Relaxed structures from a DFT study of N on O's site in amorphous In-Zn oxide (In:Zn = 1:5)

They can include metastable forms and reference structures, such as a clean host or a free molecule. Learned potentials proposed many of the starting structures, and made any amorphous part.

A periodic cell (In12NO77Zn60, charge +1), relaxed in r2SCAN:
150
Lattice="12.2446 0 0 0 12.2446 0 0 0 12.2446" pbc="T T T"
O 9.228 11.165 0.115
Zn 2.917 5.771 0.438
In 9.802 6.04 0.448
Zn 7.407 10.306 0.361
O 5.807 11.242 0.352
Zn 7.697 3.266 0.588
O 6.783 6.039 0.638
O 3.767 7.681 0.672
In 5.896 1.054 0.889
Zn 11.92 1.546 0.895
O 1.053 6.513 0.909
O 5.685 3.201 0.992
O 10.139 8.082 1.133
O 0.851 0.012 1.217
O 1.051 2.963 1.255
Zn 4.005 11.066 1.276
N 7.952 6.313 1.582
Zn 11.691 8.897 1.578
O 1.188 9.609 1.581
O 3.924 0.791 1.653
Zn 0.443 4.788 1.744
Zn 2.105 7.94 1.748
In 5.281 6.793 1.763
Zn 2.188 1.506 1.861
O 10.454 1.162 2.065
O 10.729 5.005 2.067
O 3.829 5.246 2.112
Zn 8.409 8.129 2.166
In 9.549 11.453 2.172
O 7.91 10.011 2.273
O 8.271 3.135 2.453
Zn 10.207 3.134 2.456
Zn 5.001 3.662 2.775
O 11.071 10.185 2.944
O 6.319 0.61 3.018
Zn 8.046 5.028 3.079
O 4.491 10.595 3.092
In 0.776 11.181 3.144
Zn 6.485 10.879 3.226
O 5.631 7.743 3.521
O 2.601 7.674 3.582
O 2.244 0.435 3.651
Zn 7.763 1.71 3.722
O 0.856 5.079 3.682
Zn 2.672 5.69 3.718
In 4.327 0.484 3.908
O 6.274 4.719 3.941
Zn 11.053 5.761 3.893
O 8.951 0.121 4.008
Zn 4.068 8.928 3.95
Zn 10.661 1.062 4.123
O 8.892 7.875 4.099
O 4.231 2.593 4.214
O 11.106 2.922 4.211
Zn 10.442 8.979 4.389
O 9.257 5.081 4.737
Zn 7.144 8.456 4.674
O 12.023 12.226 4.735
Zn 5.455 6.24 4.846
O 11.627 7.41 4.807
Zn 1.195 8.167 4.813
Zn 0.493 3.724 4.988
O 1.331 10.086 4.991
O 6.964 10.309 5.043
Zn 1.48 0.808 5.33
O 3.735 5.474 5.399
O 8.022 2.523 5.501
Zn 8.642 11.241 5.543
Zn 7.041 4.166 5.618
Zn 9.891 3.408 5.675
Zn 8.848 6.677 5.749
O 4.156 8.805 5.905
O 6.886 6.973 5.971
O 10.152 10.09 5.955
O 4.35 11.723 6.021
O 1.665 2.614 6.053
In 3.677 3.376 6.07
Zn 2.855 10.349 6.173
Zn 12.013 10.848 6.219
O 11.698 4.681 6.428
Zn 5.609 10.121 6.374
Zn 3.419 7.026 6.612
O 1.564 7.597 6.697
Zn 7.121 1.523 6.915
In 11.909 6.653 6.875
O 5.305 2.205 7.085
O 0.966 12.222 7.098
O 10.575 2.26 7.163
O 8.152 12.124 7.194
Zn 0.192 1.705 7.318
O 9.867 7.176 7.356
O 6.829 4.668 7.471
Zn 9.97 9.118 7.62
Zn 4.723 0.408 7.769
Zn 6.418 6.681 7.83
O 6.403 9.239 7.972
O 11.892 9.806 8.025
Zn 9.421 1.065 8.146
O 3.518 4.068 8.107
Zn 11.449 3.909 8.173
O 2.811 9.982 8.177
O 4.44 6.946 8.297
Zn 5.459 3.614 8.485
Zn 8.267 3.984 8.534
Zn 4.489 8.957 8.524
Zn 7.56 10.774 8.529
In 1.247 8.612 8.653
Zn 1.958 11.711 8.663
O 7.775 2.16 8.784
O 3.243 0.904 8.854
O 0.204 6.785 8.908
O 0.508 2.713 9.022
Zn 2.491 2.721 9.032
O 9.932 4.579 9.131
Zn 9.569 6.557 9.242
O 6.051 11.891 9.178
O 9.144 9.784 9.259
Zn 3.734 5.557 9.481
O 7.537 6.672 9.479
Zn 11.028 10.795 9.465
O 10.343 0.309 9.63
Zn 6.872 8.462 10.005
Zn 6.718 1.289 10.157
Zn 12.012 1.271 10.153
O 5.424 4.486 10.279
O 5.057 9.153 10.381
O 1.18 12.22 10.406
O 1.659 8.513 10.737
Zn 5.16 11.102 10.735
Zn 3.115 0.727 10.889
Zn 10.34 3.757 10.908
O 2.419 5.498 10.882
Zn 7.028 5.452 10.947
O 10.426 7.078 10.91
In 0.455 6.645 10.991
O 5.027 1.299 11.149
O 2.743 2.688 11.052
O 11.569 10.001 11.169
Zn 3.467 8.777 11.346
In 9.74 9.094 11.383
Zn 9.433 0.641 11.468
Zn 1.248 3.699 11.539
O 10.879 2.021 11.565
Zn 4.582 3.222 11.555
O 8.65 4.477 11.647
O 11.896 4.743 11.56
O 7.746 8.694 11.679
O 3.227 10.871 11.759
O 7.706 1.476 11.906
In 1.097 10.733 11.921

A periodic cell (In12NO77Zn60, charge +1), relaxed in HSE06:
150
Lattice="12.2446 0 0 0 12.2446 0 0 0 12.2446" pbc="T T T"
O 9.242 11.178 0.134
O 5.81 11.247 0.347
Zn 2.908 5.809 0.434
Zn 7.426 10.329 0.372
In 9.781 6.059 0.457
Zn 7.698 3.25 0.587
O 6.784 6.09 0.652
O 3.759 7.697 0.682
In 5.884 1.054 0.883
Zn 11.919 1.561 0.903
O 1.053 6.518 0.9
O 5.684 3.192 0.987
O 10.131 8.091 1.118
O 0.843 0.023 1.236
O 1.057 2.972 1.256
Zn 4.018 11.076 1.274
Zn 11.667 8.962 1.52
N 7.937 6.329 1.566
O 1.187 9.629 1.58
O 3.924 0.796 1.652
Zn 0.426 4.8 1.74
In 5.261 6.801 1.76
Zn 2.083 7.951 1.751
Zn 2.182 1.5 1.876
O 10.446 1.173 2.061
O 10.712 5.023 2.066
O 3.835 5.256 2.106
Zn 8.422 8.142 2.171
In 9.552 11.46 2.178
O 7.915 10.026 2.276
O 8.267 3.142 2.453
Zn 10.195 3.148 2.471
Zn 5.002 3.664 2.775
O 11.07 10.197 2.938
O 6.313 0.614 3.012
Zn 8.034 5.038 3.062
O 4.497 10.595 3.094
Zn 6.49 10.885 3.236
In 0.779 11.174 3.152
O 5.628 7.736 3.509
O 2.258 0.409 3.649
O 2.59 7.678 3.58
Zn 7.765 1.707 3.718
O 0.851 5.083 3.677
Zn 2.669 5.695 3.711
In 4.33 0.479 3.896
O 6.276 4.717 3.939
Zn 11.048 5.764 3.897
Zn 4.07 8.923 3.947
O 8.958 0.121 4.004
Zn 10.676 1.058 4.104
O 8.897 7.885 4.104
O 4.225 2.579 4.209
O 11.105 2.925 4.211
Zn 10.45 8.984 4.392
Zn 7.139 8.441 4.672
O 12.037 12.231 4.72
O 9.233 5.081 4.753
Zn 5.455 6.233 4.834
O 11.622 7.406 4.824
Zn 1.194 8.163 4.828
Zn 0.491 3.733 4.987
O 1.328 10.082 4.994
O 6.973 10.295 5.044
Zn 1.496 0.8 5.324
O 3.735 5.462 5.393
O 8.029 2.519 5.498
Zn 8.648 11.238 5.542
Zn 7.113 4.199 5.601
Zn 9.898 3.396 5.674
Zn 8.86 6.697 5.753
O 4.156 8.795 5.902
O 1.675 2.612 6.03
O 6.888 6.958 5.969
O 10.172 10.097 5.96
O 4.348 11.717 6.018
In 3.684 3.365 6.057
Zn 2.861 10.335 6.18
Zn 12.023 10.858 6.221
O 11.7 4.682 6.432
Zn 5.608 10.12 6.364
Zn 3.412 7.012 6.611
O 1.556 7.58 6.707
Zn 7.126 1.535 6.914
In 11.907 6.643 6.879
O 5.297 2.189 7.077
O 0.969 12.229 7.087
O 10.577 2.257 7.17
O 8.154 12.124 7.19
Zn 0.202 1.716 7.301
O 9.882 7.187 7.362
O 6.851 4.656 7.466
Zn 10.01 9.128 7.633
Zn 4.715 0.403 7.772
Zn 6.417 6.658 7.828
O 6.394 9.249 7.976
O 3.521 4.048 8.089
O 11.911 9.826 8.061
Zn 9.423 1.054 8.151
Zn 11.439 3.904 8.175
O 2.799 9.962 8.178
O 4.438 6.928 8.29
Zn 5.464 3.617 8.456
Zn 8.27 3.964 8.55
Zn 4.486 8.937 8.519
Zn 7.568 10.771 8.52
In 1.24 8.598 8.65
Zn 1.941 11.694 8.658
O 7.77 2.148 8.787
O 3.231 0.879 8.857
O 0.188 6.784 8.905
O 0.509 2.708 9.006
Zn 2.493 2.705 9.026
O 9.93 4.575 9.139
Zn 9.564 6.55 9.244
O 6.056 11.881 9.183
O 9.167 9.789 9.267
Zn 3.736 5.532 9.475
O 7.527 6.669 9.485
Zn 11.043 10.788 9.523
O 10.343 0.305 9.639
Zn 6.848 8.452 10.008
Zn 12.004 1.281 10.14
Zn 6.723 1.264 10.164
O 5.432 4.475 10.268
O 5.033 9.141 10.378
O 1.155 12.205 10.4
O 1.651 8.472 10.713
Zn 5.168 11.081 10.735
Zn 3.113 0.723 10.879
Zn 10.344 3.778 10.93
O 2.424 5.484 10.881
O 10.418 7.072 10.919
O 2.744 2.678 11.04
Zn 7.018 5.457 10.962
In 0.456 6.631 10.979
O 5.027 1.287 11.15
O 11.568 9.99 11.248
Zn 3.44 8.787 11.349
In 9.729 9.081 11.374
Zn 9.443 0.65 11.482
Zn 4.591 3.205 11.536
Zn 1.267 3.704 11.548
O 10.889 2.03 11.564
O 11.91 4.75 11.562
O 8.645 4.487 11.662
O 7.741 8.732 11.659
O 3.209 10.871 11.764
O 7.701 1.466 11.912
In 1.092 10.774 11.944

A periodic cell (In12NO77Zn60, net moment 1 μB), relaxed in r2SCAN:
150
Lattice="12.2446 0 0 0 12.2446 0 0 0 12.2446" pbc="T T T"
Zn 3.728 5.952 0.019
O 9.217 11.152 0.089
Zn 7.42 10.286 0.401
O 5.808 11.184 0.408
Zn 7.722 3.199 0.648
In 9.677 6.138 0.559
O 3.912 7.869 0.777
In 5.898 1.003 0.916
Zn 11.912 1.605 0.861
O 5.706 3.165 0.99
O 0.641 6.889 1.024
O 10.088 8.115 1.131
O 0.803 0.048 1.194
O 1.042 3.015 1.273
Zn 3.96 11.069 1.279
Zn 11.837 8.602 1.596
O 1.269 9.633 1.572
O 3.902 0.81 1.663
Zn 0.389 4.93 1.664
In 5.7 6.802 1.653
Zn 2.212 7.893 1.657
Zn 2.153 1.522 1.881
N 7.822 6.337 1.924
O 10.459 1.163 2.044
O 4.051 5.36 2.027
O 10.672 5.029 2.089
In 9.636 11.408 2.153
Zn 8.48 8.201 2.272
O 7.95 10.058 2.311
O 8.292 3.104 2.511
Zn 10.231 3.138 2.45
Zn 4.979 3.708 2.748
O 11.107 10.047 2.891
O 6.3 0.621 3.041
O 4.479 10.616 3.084
In 0.772 11.12 3.099
Zn 6.465 10.883 3.207
Zn 8.046 4.923 3.273
Zn 2.76 5.697 3.536
O 2.564 7.664 3.545
O 5.661 7.731 3.527
O 2.201 0.409 3.631
O 0.908 5.085 3.607
Zn 7.775 1.654 3.753
Zn 4.074 8.879 3.814
In 4.287 0.508 3.891
Zn 11.06 5.756 3.918
O 8.987 0.084 3.99
Zn 10.673 1.064 4.099
O 4.112 2.627 4.136
O 6.264 4.573 4.074
O 11.087 2.927 4.226
O 8.867 7.873 4.178
Zn 10.468 8.945 4.401
O 11.982 12.159 4.687
O 9.34 5.078 4.805
Zn 5.507 6.202 4.799
O 11.628 7.378 4.85
Zn 1.185 8.152 4.772
Zn 7.094 8.466 4.754
Zn 0.469 3.779 4.952
O 1.296 10.075 4.991
O 6.955 10.338 5.013
Zn 1.411 0.771 5.298
O 3.721 5.507 5.339
O 7.974 2.444 5.544
Zn 8.654 11.204 5.525
Zn 9.798 3.346 5.667
Zn 6.693 3.865 5.798
Zn 8.819 6.618 5.837
O 4.117 8.869 5.779
O 1.607 2.592 5.998
In 3.566 3.428 5.989
O 6.88 6.973 6.013
O 10.157 10.036 5.977
O 4.303 11.801 5.983
Zn 2.839 10.365 6.128
Zn 12.004 10.803 6.212
Zn 5.543 10.197 6.296
O 11.794 4.692 6.495
Zn 3.453 7.131 6.473
O 1.565 7.668 6.676
Zn 7.113 1.398 6.99
O 5.292 2.329 6.96
In 11.984 6.653 6.953
O 10.555 2.248 7.138
O 0.888 12.225 7.09
O 8.179 12.017 7.204
Zn 0.192 1.756 7.295
O 9.929 7.124 7.444
O 6.731 4.722 7.525
Zn 4.702 0.473 7.733
Zn 9.958 9.088 7.656
O 6.307 9.249 7.806
Zn 6.346 6.858 7.876
Zn 9.456 0.978 8.124
O 3.345 4.158 8.077
O 11.911 9.705 8.051
Zn 11.304 3.889 8.175
O 2.852 10.063 8.156
O 4.22 7.025 8.296
Zn 5.248 3.76 8.433
Zn 7.479 10.653 8.545
Zn 8.13 3.934 8.571
Zn 4.534 9.02 8.577
Zn 1.939 11.761 8.632
O 7.879 2.066 8.729
In 1.362 8.65 8.662
O 3.216 0.97 8.814
O 0.755 6.574 8.945
O 0.452 2.738 9.011
Zn 2.427 2.741 9.047
Zn 2.81 5.823 9.083
O 6.038 11.955 9.089
O 9.822 4.553 9.206
Zn 9.386 6.538 9.302
O 9.146 9.777 9.285
O 7.406 6.62 9.537
Zn 11.051 10.761 9.467
O 10.377 0.277 9.639
Zn 6.636 1.51 10.134
Zn 11.987 1.311 10.161
O 5.921 3.615 10.213
O 5.08 9.228 10.431
O 1.143 12.226 10.387
Zn 5.235 11.223 10.737
Zn 6.931 5.146 10.844
Zn 6.42 7.87 10.77
O 1.698 8.566 10.753
Zn 3.047 0.692 10.887
O 10.41 7.06 10.889
O 2.771 2.699 11.039
Zn 10.357 3.865 11
O 2.4 5.555 11
In 0.437 6.735 11.095
O 4.978 1.088 11.193
O 11.564 9.928 11.156
Zn 9.398 0.64 11.428
Zn 3.481 8.917 11.439
In 9.69 9.09 11.362
O 10.819 2.068 11.556
Zn 4.6 3.075 11.571
Zn 1.378 3.811 11.645
O 11.954 4.787 11.659
O 8.611 4.583 11.825
O 5.671 6.239 11.837
O 3.18 10.938 11.764
O 7.684 1.477 11.906
O 7.759 8.556 11.933
In 1.047 10.736 11.942

A periodic cell (In12NO77Zn60, net moment 1 μB), relaxed in HSE06:
150
Lattice="12.2446 0 0 0 12.2446 0 0 0 12.2446" pbc="T T T"
Zn 3.719 5.986 0.011
O 9.235 11.162 0.102
Zn 7.439 10.307 0.403
O 5.816 11.193 0.4
Zn 7.712 3.197 0.648
In 9.689 6.141 0.56
O 3.898 7.876 0.779
In 5.891 1.002 0.911
Zn 11.912 1.61 0.865
O 5.699 3.153 0.989
O 0.638 6.901 1.01
O 10.086 8.105 1.119
O 0.8 0.052 1.207
O 1.045 3.018 1.274
Zn 3.974 11.081 1.275
Zn 11.833 8.619 1.566
O 1.265 9.651 1.574
O 3.906 0.815 1.663
Zn 0.375 4.94 1.666
In 5.674 6.792 1.662
Zn 2.198 7.907 1.664
Zn 2.149 1.511 1.888
N 7.792 6.336 1.918
O 10.454 1.165 2.038
O 4.046 5.362 2.033
O 10.66 5.038 2.089
In 9.643 11.406 2.155
Zn 8.492 8.216 2.255
O 7.954 10.071 2.307
O 8.29 3.103 2.508
Zn 10.222 3.145 2.463
Zn 4.975 3.706 2.751
O 11.106 10.049 2.883
O 6.292 0.623 3.033
O 4.486 10.617 3.083
In 0.773 11.115 3.103
Zn 6.47 10.889 3.211
Zn 8.043 4.912 3.283
Zn 2.756 5.705 3.548
O 2.558 7.668 3.546
O 5.661 7.724 3.519
O 2.214 0.389 3.627
O 0.902 5.085 3.605
Zn 7.779 1.643 3.741
Zn 4.079 8.876 3.812
In 4.289 0.505 3.881
Zn 11.053 5.761 3.924
O 8.995 0.078 3.982
Zn 10.686 1.055 4.078
O 4.118 2.615 4.149
O 6.261 4.572 4.079
O 11.082 2.922 4.227
O 8.872 7.868 4.163
Zn 10.469 8.943 4.404
Zn 7.104 8.454 4.74
O 11.998 12.162 4.668
O 9.341 5.08 4.812
Zn 5.515 6.202 4.801
Zn 1.185 8.157 4.782
O 11.63 7.378 4.859
Zn 0.461 3.782 4.952
O 1.298 10.079 4.991
O 6.964 10.325 5.008
Zn 1.426 0.764 5.29
O 3.727 5.498 5.346
O 7.97 2.433 5.536
Zn 8.66 11.199 5.522
Zn 9.79 3.335 5.659
Zn 6.687 3.844 5.795
Zn 8.828 6.63 5.834
O 4.117 8.863 5.775
O 1.616 2.592 5.978
In 3.565 3.423 5.988
O 6.885 6.974 6.017
O 10.174 10.04 5.98
O 4.302 11.802 5.978
Zn 2.844 10.353 6.135
Zn 12.012 10.813 6.207
Zn 5.544 10.198 6.279
O 11.809 4.697 6.503
Zn 3.445 7.13 6.476
O 1.556 7.662 6.685
Zn 7.124 1.4 6.995
O 5.287 2.325 6.957
In 11.987 6.648 6.95
O 10.554 2.251 7.137
O 0.887 12.235 7.08
O 8.189 12.016 7.199
Zn 0.198 1.77 7.277
O 9.949 7.129 7.447
O 6.731 4.713 7.518
Zn 4.687 0.473 7.734
Zn 9.993 9.093 7.664
O 6.295 9.275 7.805
Zn 6.342 6.829 7.876
Zn 9.46 0.978 8.13
O 3.343 4.143 8.071
O 11.925 9.722 8.077
Zn 11.295 3.886 8.172
O 2.839 10.049 8.158
O 4.218 7.015 8.292
Zn 5.25 3.756 8.427
Zn 7.484 10.656 8.534
Zn 8.123 3.927 8.578
Zn 4.534 9.009 8.576
Zn 1.92 11.751 8.628
O 7.881 2.063 8.727
In 1.354 8.643 8.663
O 3.202 0.953 8.818
O 0.749 6.574 8.941
O 0.449 2.732 8.999
Zn 2.423 2.73 9.049
Zn 2.8 5.813 9.076
O 6.045 11.968 9.088
O 9.816 4.549 9.209
Zn 9.386 6.534 9.305
O 9.162 9.774 9.291
O 7.402 6.616 9.54
Zn 11.055 10.757 9.507
O 10.374 0.276 9.646
Zn 6.642 1.501 10.137
Zn 11.979 1.314 10.15
O 5.93 3.622 10.208
O 5.068 9.228 10.43
O 1.125 12.214 10.387
O 1.695 8.537 10.735
Zn 5.242 11.22 10.732
Zn 6.422 7.879 10.779
Zn 3.04 0.689 10.881
Zn 6.921 5.162 10.863
O 10.413 7.061 10.893
O 2.769 2.693 11.034
Zn 10.358 3.877 11.01
O 2.399 5.546 10.999
In 0.443 6.727 11.09
O 4.975 1.078 11.194
O 11.566 9.926 11.202
Zn 9.405 0.65 11.443
Zn 3.465 8.931 11.438
In 9.693 9.082 11.358
O 10.829 2.076 11.555
Zn 4.609 3.054 11.554
Zn 1.388 3.814 11.66
O 11.957 4.798 11.669
O 8.611 4.6 11.845
O 3.161 10.941 11.771
O 7.679 1.474 11.911
O 5.664 6.258 11.851
O 7.767 8.583 11.919
In 1.04 10.762 11.96

A periodic cell (In12NO77Zn60, charge -1), relaxed in r2SCAN:
150
Lattice="12.2446 0 0 0 12.2446 0 0 0 12.2446" pbc="T T T"
Zn 3.713 5.958 0.033
O 9.207 11.151 0.099
Zn 7.419 10.216 0.436
O 5.824 11.162 0.416
In 9.464 6.179 0.567
Zn 7.718 3.216 0.656
O 3.927 7.881 0.781
In 5.917 0.987 0.917
Zn 11.906 1.615 0.877
O 5.702 3.15 0.987
O 0.651 6.899 1.013
O 0.798 0.049 1.194
O 10.055 8.148 1.157
O 1.051 3.007 1.274
Zn 3.973 11.059 1.277
Zn 0.335 4.942 1.618
In 5.766 6.789 1.597
Zn 2.219 7.901 1.647
Zn 11.816 8.585 1.595
O 1.251 9.627 1.576
O 3.912 0.801 1.654
Zn 2.162 1.516 1.871
N 7.799 6.37 1.903
O 10.435 1.173 2.038
O 4.055 5.36 2.014
O 10.631 5.061 2.054
In 9.626 11.393 2.159
O 7.958 10.027 2.332
Zn 10.204 3.173 2.447
Zn 8.475 8.134 2.428
O 8.273 3.134 2.522
Zn 4.984 3.71 2.739
O 11.116 10.063 2.909
O 6.31 0.618 3.042
O 4.483 10.617 3.086
In 0.77 11.123 3.098
Zn 6.474 10.873 3.203
Zn 8.026 5.009 3.261
Zn 2.745 5.696 3.498
O 2.556 7.665 3.539
O 5.642 7.73 3.515
O 2.213 0.399 3.618
O 0.889 5.094 3.566
Zn 7.782 1.671 3.748
Zn 4.075 8.871 3.801
In 4.297 0.504 3.883
Zn 11.03 5.782 3.885
O 8.986 0.087 3.992
Zn 10.669 1.076 4.081
O 4.104 2.619 4.12
O 6.252 4.558 4.075
O 11.084 2.942 4.21
O 8.884 7.99 4.365
Zn 10.507 8.996 4.448
Zn 5.479 6.198 4.746
O 11.998 12.195 4.68
O 9.334 5.102 4.827
O 11.635 7.38 4.846
Zn 1.186 8.154 4.77
Zn 7.043 8.462 4.79
Zn 0.471 3.801 4.923
O 1.286 10.079 4.992
O 6.941 10.353 5.017
Zn 1.43 0.797 5.277
O 3.697 5.503 5.32
O 7.99 2.454 5.544
Zn 8.646 11.2 5.524
Zn 9.816 3.37 5.666
Zn 6.765 3.921 5.786
O 4.11 8.875 5.775
Zn 8.817 6.656 5.858
O 1.614 2.613 5.975
In 3.584 3.429 5.975
O 6.838 6.932 6.014
O 10.192 10.108 6.018
O 4.284 11.81 5.981
Zn 2.83 10.365 6.127
Zn 12.022 10.845 6.223
Zn 5.528 10.226 6.295
O 11.817 4.688 6.492
Zn 3.453 7.129 6.454
O 1.567 7.667 6.677
In 11.984 6.651 6.946
Zn 7.117 1.419 6.986
O 5.28 2.297 6.963
O 0.924 -0.001 7.079
O 10.568 2.251 7.13
O 8.177 12.034 7.197
Zn 0.206 1.768 7.274
O 6.743 4.684 7.541
O 9.947 7.142 7.465
Zn 4.71 0.461 7.741
Zn 9.982 9.104 7.659
O 6.311 9.286 7.789
Zn 6.323 6.765 7.869
Zn 9.465 0.981 8.116
O 3.355 4.147 8.072
O 11.937 9.724 8.068
Zn 11.331 3.889 8.176
O 2.854 10.056 8.153
O 4.224 7.011 8.279
Zn 5.255 3.708 8.427
Zn 4.548 9.01 8.549
Zn 7.496 10.662 8.541
Zn 8.161 3.934 8.602
Zn 1.938 11.749 8.636
O 7.892 2.068 8.731
In 1.367 8.641 8.668
O 3.224 0.949 8.827
O 0.748 6.57 8.946
O 0.473 2.726 9.001
Zn 2.445 2.725 9.045
Zn 2.824 5.812 9.09
O 6.056 11.963 9.095
O 9.859 4.563 9.195
Zn 9.392 6.541 9.312
O 9.161 9.793 9.282
O 7.408 6.588 9.512
Zn 11.05 10.766 9.477
O 10.38 0.286 9.638
Zn 6.651 1.505 10.141
Zn 11.994 1.314 10.163
O 5.914 3.578 10.207
O 5.064 9.233 10.408
O 1.141 12.216 10.387
Zn 6.394 7.848 10.719
Zn 5.264 11.211 10.74
Zn 6.91 5.126 10.842
O 1.696 8.558 10.757
Zn 3.058 0.666 10.894
O 10.39 7.047 10.915
O 2.783 2.676 11.036
Zn 10.371 3.884 11.021
O 2.4 5.551 10.994
In 0.414 6.723 11.099
O 4.986 1.06 11.201
O 11.564 9.928 11.16
Zn 9.405 0.642 11.445
Zn 3.482 8.908 11.435
In 9.694 9.09 11.383
O 10.832 2.066 11.556
Zn 4.605 3.054 11.577
Zn 1.407 3.797 11.646
O 8.602 4.518 11.745
O 11.995 4.76 11.653
O 5.611 6.239 11.746
O 7.745 8.558 11.839
O 3.174 10.93 11.773
O 7.688 1.473 11.917
In 1.044 10.731 11.95

A periodic cell (In12NO77Zn60, charge -1), relaxed in HSE06:
150
Lattice="12.2446 0 0 0 12.2446 0 0 0 12.2446" pbc="T T T"
Zn 3.708 5.993 0.031
O 9.228 11.162 0.115
Zn 7.441 10.243 0.438
O 5.83 11.168 0.41
In 9.45 6.186 0.574
Zn 7.71 3.211 0.653
O 3.914 7.89 0.783
In 5.908 0.985 0.912
Zn 11.907 1.621 0.88
O 5.696 3.137 0.985
O 0.649 6.912 0.999
O 10.049 8.145 1.148
O 0.792 0.052 1.209
O 1.055 3.008 1.276
Zn 3.986 11.067 1.273
Zn 0.319 4.957 1.615
In 5.758 6.775 1.608
Zn 11.809 8.597 1.569
O 1.244 9.644 1.579
O 3.915 0.804 1.655
Zn 2.206 7.917 1.653
Zn 2.157 1.503 1.879
N 7.786 6.382 1.889
O 10.431 1.177 2.032
O 4.059 5.366 2.02
O 10.618 5.071 2.052
In 9.633 11.392 2.164
O 7.963 10.04 2.33
Zn 8.473 8.143 2.419
O 8.269 3.138 2.518
Zn 10.194 3.182 2.459
Zn 4.983 3.708 2.741
O 11.114 10.068 2.906
O 6.303 0.62 3.034
O 4.49 10.618 3.086
In 0.769 11.118 3.103
Zn 6.48 10.879 3.207
Zn 8.024 5.018 3.251
Zn 2.743 5.702 3.507
O 2.55 7.669 3.54
O 5.645 7.726 3.509
O 2.226 0.377 3.615
O 0.885 5.094 3.561
Zn 7.785 1.666 3.736
Zn 4.081 8.867 3.798
In 4.299 0.499 3.872
Zn 11.024 5.782 3.889
O 8.993 0.087 3.984
Zn 10.683 1.07 4.061
O 4.115 2.607 4.131
O 6.253 4.566 4.072
O 11.081 2.94 4.21
O 8.886 7.99 4.356
Zn 10.509 8.995 4.452
Zn 5.481 6.2 4.744
O 12.012 12.2 4.665
O 9.329 5.103 4.831
Zn 1.186 8.155 4.779
Zn 7.047 8.452 4.79
Zn 0.469 3.801 4.921
O 11.634 7.378 4.855
O 1.284 10.08 4.992
O 6.947 10.343 5.014
Zn 1.447 0.787 5.273
O 3.702 5.491 5.326
O 7.989 2.45 5.535
Zn 8.65 11.2 5.521
Zn 9.815 3.361 5.657
Zn 6.799 3.936 5.771
O 4.109 8.866 5.771
Zn 8.829 6.667 5.856
O 1.626 2.611 5.955
In 3.591 3.42 5.974
O 6.844 6.926 6.02
O 10.203 10.11 6.019
O 4.277 11.809 5.975
Zn 2.832 10.351 6.133
Zn 12.027 10.854 6.217
Zn 5.525 10.232 6.277
O 11.825 4.691 6.495
Zn 3.444 7.125 6.459
O 1.557 7.658 6.685
In 11.986 6.643 6.944
Zn 7.123 1.43 6.986
O 5.27 2.282 6.968
O 0.921 0.007 7.071
O 10.569 2.254 7.13
O 8.181 12.039 7.19
Zn 0.212 1.781 7.256
O 6.749 4.671 7.536
O 9.966 7.147 7.468
Zn 4.694 0.458 7.745
Zn 10.015 9.11 7.668
O 6.296 9.312 7.784
Zn 6.316 6.735 7.87
Zn 9.466 0.981 8.12
O 3.357 4.13 8.067
O 11.949 9.74 8.092
Zn 11.324 3.885 8.174
O 2.838 10.039 8.154
O 4.224 6.999 8.276
Zn 5.261 3.697 8.418
Zn 4.546 9 8.547
Zn 7.5 10.666 8.528
Zn 8.157 3.925 8.617
Zn 1.916 11.735 8.634
O 7.892 2.064 8.729
In 1.356 8.631 8.669
O 3.208 0.928 8.833
O 0.74 6.567 8.942
O 0.47 2.72 8.988
Zn 2.442 2.712 9.045
Zn 2.819 5.798 9.087
O 6.062 11.971 9.097
O 9.856 4.561 9.198
Zn 9.391 6.538 9.316
O 9.175 9.792 9.286
O 7.402 6.583 9.515
Zn 11.051 10.764 9.515
O 10.376 0.286 9.644
Zn 6.656 1.493 10.145
Zn 11.985 1.317 10.151
O 5.923 3.582 10.201
O 5.05 9.231 10.406
O 1.121 12.203 10.389
Zn 6.395 7.858 10.729
O 1.692 8.526 10.737
Zn 5.272 11.204 10.735
Zn 3.049 0.661 10.889
Zn 6.899 5.139 10.859
O 10.388 7.045 10.923
O 2.783 2.668 11.03
Zn 10.376 3.899 11.033
O 2.407 5.542 10.996
In 0.42 6.715 11.095
O 4.982 1.049 11.202
O 11.566 9.924 11.201
Zn 3.464 8.92 11.434
In 9.699 9.082 11.384
Zn 9.413 0.652 11.459
O 10.841 2.075 11.555
Zn 4.614 3.032 11.558
Zn 1.423 3.8 11.665
O 12.006 4.769 11.66
O 8.602 4.526 11.757
O 5.609 6.256 11.762
O 7.752 8.594 11.819
O 3.151 10.93 11.782
O 7.681 1.466 11.922
In 1.033 10.756 11.97
